Relaxed structures from a DFT study of an O vacancy near the interface of amorphous Al2O3 on amorphous InGaZn4O7

They can include metastable forms and reference structures, such as a clean host or a free molecule. Learned potentials proposed many of the starting structures, and made any amorphous part.

A reaction's end (Al52Ga11HIn11O154Zn44, charge +1), relaxed in r2SCAN:
273
Lattice="11 0 0 0 11 0 0 0 25.5228" pbc="T T T"
Al 3.658 1.402 0.029
Zn 3.641 4.407 0.046
O 5.563 3.752 0.088
Zn 0.547 1.304 0.16
O 8.777 7.765 0.183
In 7.821 5.634 0.431
Zn 2.263 7.072 0.427
Zn 5.156 8.549 0.36
Al 10.491 4.47 0.489
Ga 6.639 0.394 0.554
O 7.015 9.615 0.579
O 3.279 8.876 0.752
Zn 10.504 8.635 0.908
O 6.136 7.069 1.342
O 3.033 5.644 1.383
Zn 8.636 2.138 1.585
O 4.003 1.871 1.703
O 10.505 1.541 1.838
O 0.973 7.616 2.004
In 7.772 8.281 2.125
O 6.858 1.244 2.157
O 10.963 4.451 2.199
In 5.771 3.149 2.279
O 7.845 3.762 2.308
Zn 4.573 6.473 2.334
Zn 1.43 5.709 2.605
O 9.695 9.347 2.635
Zn 2.486 8.888 2.652
Zn 10.838 10.911 2.839
O 8.886 6.658 2.85
Ga 3.116 0.924 3.047
O 1.759 10.646 2.997
Zn 0.413 2.743 3.196
O 4.918 4.841 3.299
Zn 10.472 7.643 3.612
O 3.889 7.852 3.605
O 7.057 9.535 3.604
In 9.001 4.751 3.737
O 2.223 2.379 3.833
O 4.446 10.926 3.828
Zn 6.316 0.606 3.909
O 5.479 2.488 4.407
Zn 5.361 8.909 4.446
O 2.02 5.411 4.454
Ga 8.653 9.995 4.568
O 10.271 3.247 4.749
In 3.51 3.789 4.661
O 10.276 0.063 4.761
Zn 5.772 5.731 4.824
O 0.952 8.273 4.83
Zn 2.673 7.249 5.07
O 10.039 6.115 5.213
O 7.576 4.987 5.325
Zn 0.979 10.204 5.33
O 7.696 0.4 5.363
O 9.071 8.485 5.505
O 6.394 7.367 5.565
Zn 4.301 0.457 5.715
In 0.48 4.718 5.798
Zn 9.476 1.568 5.889
Ga 8.17 6.81 5.891
O 4.686 4.664 6.098
O 2.45 0.174 6.192
In 6.47 3.219 6.197
O 5.148 9.735 6.193
In 10.777 7.804 6.63
O 1.943 3.524 6.693
O 3.299 7.719 6.834
Zn 6.678 10.809 6.942
O 5.407 1.436 7.036
Zn 1.592 1.614 7.047
O 8.218 2.416 7.148
Zn 5.401 8.14 7.248
O 0.738 9.467 7.39
Zn 2.829 9.56 7.432
O 0.684 6.08 7.504
O 10.752 1.467 7.558
O 8.841 6.991 7.7
Zn 4.718 5.101 7.981
O 6.279 4.015 8.227
Zn 2.426 6.77 8.247
O 6.807 9.607 8.442
Zn 9.737 2.847 8.523
O 5.634 6.744 8.538
Zn 4.267 1.163 8.579
Ga 2.024 3.822 8.552
Zn 0.069 10.821 8.61
Zn 7.024 2.32 8.79
O 2.612 2.105 8.926
Zn 7.318 5.607 8.878
O 3.881 10.275 8.911
Zn 10.31 5.701 8.973
O 3.172 5.105 9.161
In 8.4 8.506 9.191
O 8.835 4.478 9.309
O 0.439 3.957 9.445
O 9.556 10.155 9.701
O 5.712 1.386 9.938
O 2.372 7.741 9.854
O 8.601 2.049 10.066
Zn 5.733 10.222 10.073
O 10.441 7.163 10.246
O 1.192 10.963 10.224
O 7.549 7.058 10.422
Zn 5.543 7.285 10.395
In 2.874 9.615 10.688
Ga 8.593 0.384 10.827
In 2.144 1.7 10.989
Ga 8.448 3.687 11.087
Ga 1.084 7.281 11.054
Zn 3.479 5.124 11.224
O 4.791 8.849 11.248
O 6.622 3.92 11.315
O 7.215 10.354 11.338
Ga 5.428 2.486 11.373
Zn 0.436 4.397 11.395
Zn 10.825 10.015 11.402
O 3.731 3.206 11.586
Zn 8.994 6.956 11.741
O 3.482 0.322 11.813
O 9.624 4.947 11.824
O 4.945 6.155 11.945
O 1.707 5.79 12.05
O 1.205 8.826 12.05
O 9.801 0.431 12.202
O 0.737 2.66 12.182
Zn 6.483 5.315 12.742
O 9.399 8.648 12.664
O 8.443 2.648 12.86
Zn 4.73 7.853 12.981
Zn 7.749 9.595 13.022
O 5.636 1.623 13.104
Ga 10.175 2.003 13.142
Al 4.118 0.555 13.411
O 8.004 6.24 13.596
Zn 0.016 8.615 13.692
Zn 9.679 5.306 13.777
O 3.004 7.551 13.882
Zn 4.256 3.308 13.961
Al 1.99 6.099 14.021
Ga 7.084 2.444 14.078
O 6.329 8.332 14.107
Zn 1.556 2.686 14.17
O 0.217 6.69 14.232
O 3.188 1.682 14.291
O 6.137 4.087 14.295
O 2.665 4.445 14.252
O 4.215 10.001 14.323
O 10.505 3.731 14.366
O 0.175 1.275 14.458
O 7.194 10.651 14.594
Al 7.573 7.328 14.944
Al 2.846 8.946 14.936
O 1.226 9.654 14.856
Al 5.771 9.782 15.235
Al 0.348 0.021 15.588
O 7.758 1.914 15.727
Al 8.118 0.214 15.949
O 9.026 7.834 15.855
Al 5.843 4.779 16.015
O 4.323 5.728 15.998
O 1.815 6.055 16.022
O 9.689 10.432 15.955
O 4.526 3.278 16.122
Al 10.694 3.768 16.087
Al 2.935 4.444 16.147
Al 0.161 6.729 16.06
O 6.845 6.368 16.219
O 1.428 3.291 16.321
O 5.267 0.191 16.546
O 10.044 5.424 16.523
O 3.164 8.448 16.591
O 6.35 8.949 16.693
O 7.324 4.154 16.951
Al 9.702 8.986 16.98
O 0.839 0.562 17.114
Al 4.748 1.815 17.07
O 0.301 8.213 17.083
O 9.783 2.844 17.214
Al 8.424 5.462 17.392
Al 3.446 6.54 17.365
Al 7.868 2.53 17.497
Al 1.513 2.041 17.607
O 7.706 0.106 17.709
Al 6.359 7.525 17.78
Al 1.896 8.696 17.827
O 3.05 4.748 17.935
O 3.208 1.598 17.958
Al 6.044 10.307 17.964
O 6.085 2.351 18.174
O 4.966 6.626 18.415
O 7.742 6.687 18.511
O 2.384 7.237 18.629
O 9.45 9.496 18.676
O 2.2 10.072 18.853
O 0.937 2.948 19.047
Al 10.078 3.144 19.026
O 9.125 4.657 18.995
O 8.699 1.98 19.131
O 5.952 8.879 19.073
Al 8.903 0.205 19.23
O 5.056 0.182 19.324
Al 3.301 0.391 19.253
Al 2.55 4.276 19.516
Al 5.684 3.126 19.687
O 6.395 4.729 19.963
Al 8.127 5.714 20.01
Al 5.154 5.979 20.047
O 3.895 3.119 20.114
O 1.125 5.339 20.054
Al 9.962 8.571 20.083
O 10.662 0.352 20.25
O 0.694 8.464 20.166
Al 1.99 7.036 20.336
O 9.283 7.057 20.449
Al 1.161 10.199 20.424
O 3.552 5.591 20.639
Al 5.016 8.687 20.569
O 7.733 10.861 20.557
Al 6.079 0.389 20.847
O 2.437 0.471 20.804
O 3.29 8.362 20.992
O 5.882 2.113 21.136
O 10.254 3.168 21.161
O 5.829 7.189 21.179
Al 0.619 4.388 21.392
O 9.517 9.273 21.648
Al 10.725 1.428 21.699
O 5.287 10.03 21.659
O 8.316 5.447 21.822
Al 4.239 2.644 21.854
O 2.175 3.788 22.065
O 1.821 6.668 22.141
Al 9.022 7.164 22.194
Al 8.369 10.505 22.228
O 0.924 10.139 22.354
Al 9.134 4.086 22.452
Al 3.268 5.355 22.533
Al 2.339 0.356 22.598
O 9.24 1.129 22.572
O 3.939 1.185 22.819
O 4.708 4.085 22.823
Al 2.95 8.081 22.771
O 1.044 1.678 22.928
O 10.753 4.864 22.88
O 6.833 0.347 23.016
O 7.672 7.831 23.044
Al 5.96 7.208 23.072
O 4.179 6.834 23.179
O 10.438 7.516 23.218
Al 10.583 9.333 23.34
O 7.727 3.34 23.363
Al 5.086 10.557 23.403
O 3.246 9.841 23.477
Al 0.784 6.378 23.635
Al 7.936 1.598 23.665
Al 1.573 3.321 23.82
Al 6.111 4.181 23.947
O 8.931 9.95 23.9
O 2.164 5.13 24.118
O 5.773 8.851 24.05
O 6.498 5.851 24.151
O 1.871 7.874 24.268
Al 7.761 8.814 24.572
O 2.927 2.793 24.828
Al 2.162 9.62 25.011
O 0.319 9.71 25.041
O 5.062 0.398 25.091
O 0.2 3.167 25.06
O 10.998 6.062 25.331
O 8.021 1.421 25.372
H 10.203 6.648 25.35
O 2.22 0.367 25.47

A reaction's end (Al52Ga11HIn11O154Zn44, charge +1), relaxed in HSE06:
273
Lattice="11 0 0 0 11 0 0 0 25.5228" pbc="T T T"
Al 3.631 1.337 0.013
Zn 3.674 4.392 0
H 9.082 4.676 0.01
O 5.625 3.837 0.111
Zn 0.571 1.344 0.22
O 8.585 7.717 0.153
Zn 5.108 8.61 0.348
Al 10.739 4.563 0.412
Zn 2.235 6.98 0.378
Zn 10.535 7.905 0.425
Ga 6.636 0.455 0.53
O 7.012 9.688 0.561
In 7.609 5.799 0.677
O 3.221 8.845 0.74
O 3.044 5.601 1.375
O 6.035 7.173 1.393
Zn 8.633 2.219 1.508
O 3.984 1.844 1.671
O 10.463 1.533 1.851
O 6.872 1.315 2.132
O 7.798 3.922 2.102
O 0.913 7.567 2.063
In 7.769 8.422 2.105
O 10.967 4.454 2.161
In 5.744 3.167 2.265
Zn 4.491 6.509 2.369
O 8.654 6.54 2.531
Zn 1.454 5.681 2.598
Zn 2.408 8.903 2.603
Zn 10.78 10.855 2.823
O 9.567 9.327 2.926
O 1.722 10.684 2.927
Ga 3.082 0.945 3.037
Zn 0.37 2.756 3.2
O 4.899 4.856 3.29
Zn 10.543 7.684 3.54
O 3.815 7.897 3.607
O 6.978 9.553 3.622
In 8.957 4.806 3.667
O 2.217 2.426 3.804
O 4.418 10.997 3.845
Zn 6.313 0.624 3.887
O 5.545 2.536 4.37
Zn 5.307 8.924 4.443
O 2.016 5.445 4.461
In 3.485 3.825 4.643
Ga 8.649 9.982 4.574
O 10.225 3.364 4.707
O 10.279 0.133 4.783
Zn 5.769 5.704 4.827
O 0.94 8.36 4.866
O 10.013 6.269 4.996
Zn 2.635 7.313 5.083
O 7.598 5.024 5.298
O 7.685 0.395 5.355
Zn 0.938 10.275 5.377
O 6.335 7.359 5.561
Zn 4.256 0.454 5.73
In 0.425 4.809 5.734
O 8.941 8.582 5.729
Zn 9.425 1.535 5.932
Ga 8.106 6.855 5.913
O 4.667 4.633 6.09
O 2.413 0.216 6.228
In 6.45 3.21 6.2
O 5.097 9.733 6.197
In 10.732 7.877 6.596
O 1.834 3.577 6.689
O 3.25 7.73 6.86
Zn 6.638 10.8 6.917
O 5.374 1.447 7.021
Zn 1.538 1.664 7.056
O 8.187 2.437 7.147
Zn 5.335 8.133 7.244
O 0.578 6.133 7.431
O 0.709 9.481 7.424
Zn 2.787 9.581 7.461
O 10.711 1.466 7.593
O 8.761 6.918 7.719
Zn 4.698 5.115 7.978
O 6.263 4.035 8.205
Zn 2.339 6.781 8.247
O 6.772 9.636 8.45
Zn 9.709 2.85 8.55
Ga 1.982 3.839 8.543
O 5.614 6.753 8.543
Zn 4.244 1.181 8.582
Zn 0.037 10.824 8.646
Zn 7.004 2.36 8.815
O 2.574 2.126 8.918
Zn 7.316 5.62 8.853
O 3.845 10.299 8.932
Zn 10.266 5.709 8.977
O 3.132 5.124 9.129
In 8.339 8.51 9.146
O 8.802 4.463 9.344
O 0.412 4.004 9.443
O 9.515 10.122 9.706
O 5.687 1.405 9.94
O 2.344 7.752 9.856
O 8.573 2.04 10.084
Zn 5.708 10.239 10.092
O 1.175 10.959 10.248
O 10.457 7.13 10.275
O 7.547 7.086 10.416
Zn 5.538 7.28 10.404
In 2.854 9.614 10.698
Ga 8.574 0.37 10.828
In 2.139 1.689 10.985
Ga 8.433 3.677 11.113
Ga 1.093 7.268 11.078
Zn 3.474 5.111 11.231
O 4.765 8.844 11.245
Ga 5.404 2.475 11.394
O 6.612 3.892 11.357
Zn 0.417 4.395 11.408
Zn 10.796 9.975 11.405
O 7.185 10.38 11.366
O 3.707 3.19 11.543
Zn 8.991 6.959 11.733
O 3.468 0.317 11.826
O 9.606 4.935 11.848
O 4.946 6.147 11.949
O 1.713 5.776 12.066
O 1.202 8.816 12.061
O 9.792 0.418 12.187
O 0.728 2.645 12.167
O 9.407 8.643 12.677
Zn 6.474 5.302 12.771
O 8.457 2.636 12.889
Zn 4.725 7.853 12.981
Zn 7.753 9.591 13.026
O 5.618 1.627 13.128
Ga 10.183 1.971 13.131
Al 4.102 0.547 13.422
O 8.001 6.236 13.615
Zn 0.028 8.596 13.711
Zn 9.679 5.298 13.796
O 3.008 7.545 13.901
Zn 4.271 3.274 14.041
Al 2.006 6.086 14.045
Ga 7.092 2.425 14.094
O 6.331 8.329 14.112
Zn 1.546 2.694 14.17
O 3.171 1.672 14.294
O 6.151 4.068 14.324
O 2.685 4.435 14.271
O 0.236 6.681 14.258
O 4.216 9.999 14.34
O 10.545 3.737 14.379
O 0.172 1.265 14.458
O 7.204 10.642 14.609
O 1.235 9.65 14.876
Al 7.57 7.327 14.959
Al 2.85 8.938 14.954
Al 5.779 9.774 15.241
Al 0.36 0.023 15.597
O 7.767 1.893 15.745
O 9.018 7.836 15.87
Al 8.124 0.193 15.967
Al 5.86 4.769 16.036
O 4.336 5.703 16.012
O 1.835 6.037 16.04
O 9.704 10.426 15.968
Al 10.72 3.767 16.097
Al 0.189 6.71 16.078
O 4.543 3.256 16.152
Al 2.947 4.432 16.169
O 6.845 6.36 16.228
O 1.446 3.286 16.343
O 10.063 5.42 16.536
O 5.285 0.179 16.561
O 3.171 8.428 16.601
O 6.349 8.931 16.693
O 7.345 4.149 16.96
Al 9.718 8.976 16.983
O 0.856 0.57 17.114
Al 4.774 1.796 17.103
O 0.312 8.193 17.092
O 9.794 2.853 17.215
Al 8.455 5.439 17.413
Al 3.467 6.523 17.376
Al 7.897 2.528 17.495
Al 1.535 2.035 17.625
O 7.724 0.064 17.721
Al 6.384 7.504 17.775
Al 1.907 8.672 17.834
O 3.228 1.579 17.978
O 3.075 4.733 17.951
Al 6.064 10.282 17.965
O 6.123 2.334 18.183
O 4.991 6.611 18.417
O 7.763 6.664 18.515
O 2.402 7.216 18.634
O 9.484 9.48 18.68
O 2.204 10.053 18.848
Al 10.1 3.125 19.025
O 9.15 4.64 19.008
O 8.729 1.955 19.117
O 0.941 2.921 19.062
O 5.985 8.857 19.071
Al 8.925 0.182 19.23
O 5.074 0.155 19.324
Al 3.318 0.357 19.254
Al 2.619 4.274 19.545
Al 5.74 3.107 19.696
O 6.443 4.712 19.97
Al 8.159 5.704 20.02
Al 5.204 5.959 20.039
O 3.96 3.107 20.114
O 1.174 5.312 20.061
Al 9.994 8.557 20.084
O 10.679 0.332 20.247
O 0.725 8.447 20.179
Al 2.019 7.017 20.34
O 9.304 7.052 20.445
Al 1.173 10.187 20.425
O 3.609 5.567 20.634
Al 5.061 8.655 20.564
O 7.76 10.837 20.558
O 2.456 0.436 20.799
Al 6.104 0.362 20.84
O 3.338 8.328 20.981
O 5.933 2.087 21.134
O 10.281 3.154 21.172
O 5.876 7.16 21.17
Al 0.675 4.345 21.389
O 9.551 9.253 21.649
Al 10.754 1.403 21.695
O 5.325 9.997 21.653
O 8.371 5.446 21.834
Al 4.295 2.634 21.854
O 2.252 3.751 22.022
O 1.875 6.629 22.129
Al 9.046 7.169 22.19
Al 8.394 10.481 22.224
O 0.925 10.152 22.363
Al 9.197 4.087 22.456
Al 3.332 5.332 22.512
Al 2.362 0.338 22.591
O 9.265 1.107 22.562
O 3.978 1.153 22.78
O 4.798 4.072 22.822
Al 3.018 8.048 22.752
O 1.084 1.681 22.893
O 10.828 4.82 22.895
O 6.852 0.331 23.009
O 7.681 7.867 22.989
Al 6.013 7.192 23.069
O 4.253 6.803 23.162
O 10.466 7.483 23.208
Al 10.597 9.306 23.331
O 7.782 3.348 23.357
Al 5.09 10.555 23.378
O 3.271 9.825 23.456
Al 7.951 1.597 23.621
Al 0.832 6.351 23.634
Al 1.661 3.285 23.78
O 8.943 9.933 23.894
Al 6.19 4.202 23.957
O 2.287 5.078 24.066
O 5.794 8.839 24.056
O 6.608 5.865 24.215
O 1.956 7.839 24.21
Al 7.714 8.842 24.539
O 3.016 2.748 24.777
O 0.301 9.507 25.044
Al 2.123 9.56 24.973
O 5.054 0.377 25.079
O 0.343 3.166 25.064
O 8.006 1.464 25.33
O 2.17 0.331 25.398
O 0.279 6.116 25.373

A reaction's end (Al52Ga11HIn11O154Zn44, charge +1), relaxed in HSE06:
273
Lattice="11 0 0 0 11 0 0 0 25.5228" pbc="T T T"
Zn 3.632 4.377 -0.001
O 5.553 3.713 0.074
O 8.653 7.847 0.15
Zn 0.591 1.392 0.19
In 7.889 5.875 0.171
Zn 5.135 8.587 0.343
Zn 2.266 6.983 0.368
Ga 6.57 0.435 0.502
Al 10.646 4.605 0.483
Zn 10.601 7.972 0.495
O 6.972 9.679 0.558
O 3.245 8.845 0.708
O 6.131 7.143 1.31
O 3.071 5.61 1.374
O 3.984 1.814 1.649
Zn 8.697 1.868 1.597
H 8.158 4.169 1.571
O 10.559 1.491 1.876
O 0.972 7.579 2.046
O 6.837 1.253 2.122
In 7.78 8.34 2.111
In 5.71 3.103 2.234
O 10.977 4.465 2.213
Zn 4.604 6.478 2.301
O 7.991 3.621 2.37
Zn 1.489 5.701 2.617
Zn 2.488 8.873 2.596
O 8.92 6.684 2.812
Zn 10.878 10.813 2.849
O 9.569 9.402 2.869
O 1.792 10.642 2.913
Ga 3.114 0.919 3.036
Zn 0.415 2.743 3.229
O 4.969 4.827 3.247
Zn 10.519 7.711 3.532
O 3.877 7.838 3.588
O 6.997 9.509 3.611
O 2.265 2.406 3.804
In 9.108 4.845 3.785
O 4.439 10.967 3.849
Zn 6.324 0.57 3.894
O 5.546 2.512 4.353
Zn 5.348 8.877 4.449
O 2.057 5.413 4.473
Ga 8.682 9.963 4.543
In 3.544 3.803 4.628
O 10.325 0.113 4.799
O 10.316 3.325 4.765
Zn 5.818 5.689 4.801
O 0.942 8.312 4.851
Zn 2.665 7.293 5.069
O 10.066 6.177 5.237
O 7.718 0.378 5.326
O 7.624 4.994 5.295
Zn 0.941 10.224 5.43
O 6.374 7.331 5.575
Zn 4.274 0.422 5.735
O 9.001 8.548 5.678
In 0.52 4.765 5.822
Zn 9.48 1.528 5.927
Ga 8.152 6.84 5.927
O 4.714 4.629 6.071
O 2.434 0.184 6.247
In 6.488 3.194 6.183
O 5.144 9.716 6.191
In 10.765 7.815 6.619
O 1.928 3.544 6.735
O 3.278 7.721 6.851
Zn 6.68 10.797 6.904
O 5.399 1.436 7.011
Zn 1.586 1.639 7.094
O 8.213 2.398 7.142
Zn 5.373 8.121 7.243
O 0.725 9.447 7.43
O 0.663 6.11 7.517
Zn 2.815 9.558 7.472
O 10.751 1.46 7.608
O 8.783 6.941 7.744
Zn 4.739 5.104 7.963
O 6.309 4.033 8.187
Zn 2.408 6.777 8.274
O 6.804 9.646 8.45
O 5.635 6.748 8.548
Zn 4.275 1.169 8.579
Zn 9.73 2.836 8.551
Ga 2.032 3.83 8.588
Zn 0.058 10.804 8.646
Zn 7.023 2.352 8.807
Zn 7.352 5.625 8.85
O 3.872 10.288 8.934
O 2.616 2.114 8.957
Zn 10.315 5.698 9.009
O 3.195 5.111 9.152
In 8.36 8.515 9.161
O 8.84 4.46 9.336
O 0.456 3.981 9.478
O 9.536 10.127 9.716
O 5.705 1.411 9.941
O 2.378 7.749 9.881
O 8.587 2.042 10.084
Zn 5.73 10.236 10.088
O 1.195 10.956 10.249
O 10.473 7.136 10.293
O 7.56 7.084 10.423
Zn 5.553 7.281 10.408
In 2.875 9.62 10.705
Ga 8.591 0.376 10.833
In 2.142 1.69 11.007
Ga 8.445 3.681 11.107
Ga 1.109 7.278 11.09
Zn 3.49 5.12 11.239
O 6.624 3.902 11.343
O 4.786 8.85 11.25
Ga 5.42 2.48 11.393
Zn 0.432 4.398 11.434
Zn 10.814 9.989 11.412
O 7.201 10.385 11.364
O 3.727 3.201 11.593
Zn 9.002 6.968 11.74
O 3.479 0.323 11.831
O 9.614 4.938 11.849
O 4.953 6.158 11.957
O 1.723 5.785 12.078
O 1.212 8.826 12.072
O 9.808 0.431 12.191
O 0.738 2.647 12.191
O 9.406 8.654 12.683
Zn 6.482 5.306 12.762
O 8.448 2.638 12.886
Zn 4.721 7.859 12.984
Zn 7.75 9.599 13.029
O 5.625 1.628 13.124
Ga 10.178 1.986 13.143
Al 4.109 0.559 13.427
O 7.997 6.245 13.613
Zn 0.025 8.608 13.713
Zn 9.674 5.31 13.797
O 3.002 7.557 13.906
Zn 4.249 3.299 13.994
Al 1.998 6.1 14.05
Ga 7.081 2.439 14.092
O 6.327 8.34 14.11
Zn 1.542 2.691 14.188
O 3.175 1.683 14.298
O 6.132 4.078 14.313
O 2.664 4.446 14.277
O 0.226 6.69 14.259
O 4.208 10.006 14.338
O 10.52 3.74 14.379
O 0.159 1.276 14.475
O 7.192 10.655 14.605
O 1.223 9.664 14.882
Al 7.559 7.333 14.953
Al 2.84 8.953 14.955
Al 5.77 9.785 15.233
Al 0.34 0.029 15.606
O 7.747 1.911 15.745
O 9.002 7.84 15.869
Al 8.105 0.213 15.965
Al 5.834 4.778 16.026
O 4.316 5.721 16.009
O 1.821 6.058 16.044
O 9.68 10.437 15.966
O 4.522 3.274 16.144
Al 10.694 3.777 16.096
Al 0.169 6.723 16.079
Al 2.936 4.439 16.164
O 6.828 6.37 16.222
O 1.423 3.299 16.339
O 10.039 5.432 16.532
O 5.264 0.199 16.551
O 3.151 8.448 16.606
O 6.332 8.947 16.689
O 7.316 4.16 16.954
Al 9.693 8.987 16.978
O 0.824 0.578 17.127
Al 4.745 1.813 17.094
O 0.289 8.21 17.09
O 9.772 2.862 17.215
Al 8.418 5.461 17.398
Al 3.429 6.539 17.365
Al 7.864 2.543 17.498
Al 1.503 2.05 17.62
O 7.694 0.091 17.715
Al 6.347 7.522 17.771
Al 1.883 8.693 17.834
O 3.049 4.75 17.944
O 3.196 1.594 17.966
Al 6.032 10.304 17.955
O 6.085 2.357 18.188
O 4.952 6.634 18.413
O 7.72 6.676 18.512
O 2.364 7.232 18.629
O 9.445 9.498 18.668
O 2.178 10.071 18.856
Al 10.069 3.145 19.021
O 9.113 4.656 18.996
O 8.696 1.976 19.116
O 0.917 2.945 19.057
O 5.941 8.881 19.06
Al 8.89 0.203 19.216
O 5.035 0.178 19.312
Al 3.28 0.387 19.256
Al 2.565 4.288 19.526
Al 5.681 3.129 19.698
O 6.393 4.731 19.978
O 1.128 5.332 20.048
Al 8.123 5.714 20.011
Al 5.157 5.984 20.035
O 3.895 3.119 20.103
Al 9.953 8.574 20.068
O 10.636 0.345 20.241
O 0.682 8.468 20.173
Al 1.974 7.032 20.332
O 9.266 7.066 20.425
Al 1.136 10.206 20.421
Al 5.001 8.688 20.543
O 7.718 10.865 20.541
O 3.563 5.583 20.631
Al 6.062 0.389 20.826
O 2.41 0.469 20.805
O 3.284 8.347 20.969
O 5.856 2.105 21.138
O 10.246 3.173 21.148
O 5.833 7.202 21.154
Al 0.633 4.368 21.377
O 9.483 9.25 21.636
O 5.267 10.032 21.633
Al 10.714 1.424 21.683
Al 4.2 2.645 21.845
O 8.357 5.458 21.824
O 2.196 3.765 22.028
O 1.816 6.643 22.123
Al 9.013 7.204 22.169
Al 8.364 10.521 22.198
Al 9.154 4.082 22.442
O 0.868 10.179 22.351
O 9.219 1.145 22.541
Al 3.276 5.348 22.51
Al 2.298 0.361 22.606
Al 2.956 8.062 22.74
O 3.901 1.186 22.813
O 4.706 4.064 22.827
O 1.012 1.708 22.912
O 10.796 4.805 22.901
O 6.816 0.347 22.999
Al 5.952 7.226 23.03
O 7.661 7.838 23.047
O 4.191 6.83 23.14
O 10.431 7.5 23.193
Al 10.561 9.322 23.336
O 7.736 3.348 23.354
O 3.219 9.829 23.434
Al 5.04 10.56 23.362
Al 7.922 1.6 23.636
Al 0.78 6.366 23.647
Al 1.542 3.343 23.789
Al 6.111 4.162 23.942
O 8.915 9.981 23.867
O 5.759 8.871 24.019
O 2.225 5.106 24.073
O 6.477 5.845 24.087
O 1.91 7.84 24.219
Al 7.689 8.907 24.531
O 2.852 2.767 24.839
O 5.012 0.392 25.045
O 0.289 9.54 25.03
Al 2.113 9.566 24.971
O 0.192 3.214 25.08
O 7.981 1.439 25.346
O 2.156 0.332 25.374
O 0.184 6.126 25.378
Al 3.598 1.361 25.499
